Relaxed surfaces of LiYAsH (P4/nmm)

Miller indices refer to the conventional cell with roughly a = 4.0 Å, c = 8.0 Å. A slab's termination, or an adsorbate's site, needn't be the most stable one. Unless it was free, the lattice is the bulk crystal's, which may come from another functional.

A (001) slab (4 As, 4 H, 4 Li and 4 Y atoms), relaxed in r2SCAN+rVV10 with the first 6 atoms held:
16
Lattice="4.0262 0 0 0 4.0262 0 0 0 30.1207" pbc="T T F"
Y 1.007 1.007 13.833
As 3.02 3.02 14.072
H 1.007 1.007 16.049
Li 3.02 1.007 16.662
Li 1.007 3.02 16.662
H 3.02 3.02 17.276
H 1.007 1.007 7.671
Li 3.02 1.007 8.275
Li 1.007 3.02 8.275
H 3.02 3.02 8.79
As 1.007 1.007 10.867
Y 3.02 3.02 11.091
As 1.007 1.007 19.275
Y 3.02 3.02 19.494
Y 1.007 1.007 22.207
As 3.02 3.02 22.424

A (001) slab (8 As, 8 H, 8 Li and 8 Y atoms), relaxed in r2SCAN+rVV10:
32
Lattice="5.6939 0 0 0 5.6939 0 0 0 32.097" pbc="T T F"
H 3.932 0 8.243
Li 2.847 1.423 8.247
H 1.762 2.847 8.243
Li 2.847 4.27 8.247
As 1.461 0 10.26
As 4.233 2.847 10.26
Y 4.333 0 10.46
Y 1.361 2.847 10.46
Y 1.441 0 13.216
Y 4.253 2.847 13.216
As 4.282 0 13.445
As 1.412 2.847 13.445
H 1.424 0 15.437
H 4.27 2.847 15.437
Li 0 1.423 16.027
Li 0 4.27 16.027
Li 2.847 1.423 16.07
Li 2.847 4.27 16.07
H 4.271 0 16.66
H 1.423 2.847 16.66
As 1.435 0 18.652
As 4.259 2.847 18.652
Y 4.288 0 18.881
Y 1.406 2.847 18.881
Y 1.486 0 21.637
Y 4.208 2.847 21.637
As 4.308 0 21.837
As 1.386 2.847 21.837
Li 0 1.423 23.85
Li 0 4.27 23.85
H 1.085 0 23.854
H 4.609 2.847 23.854
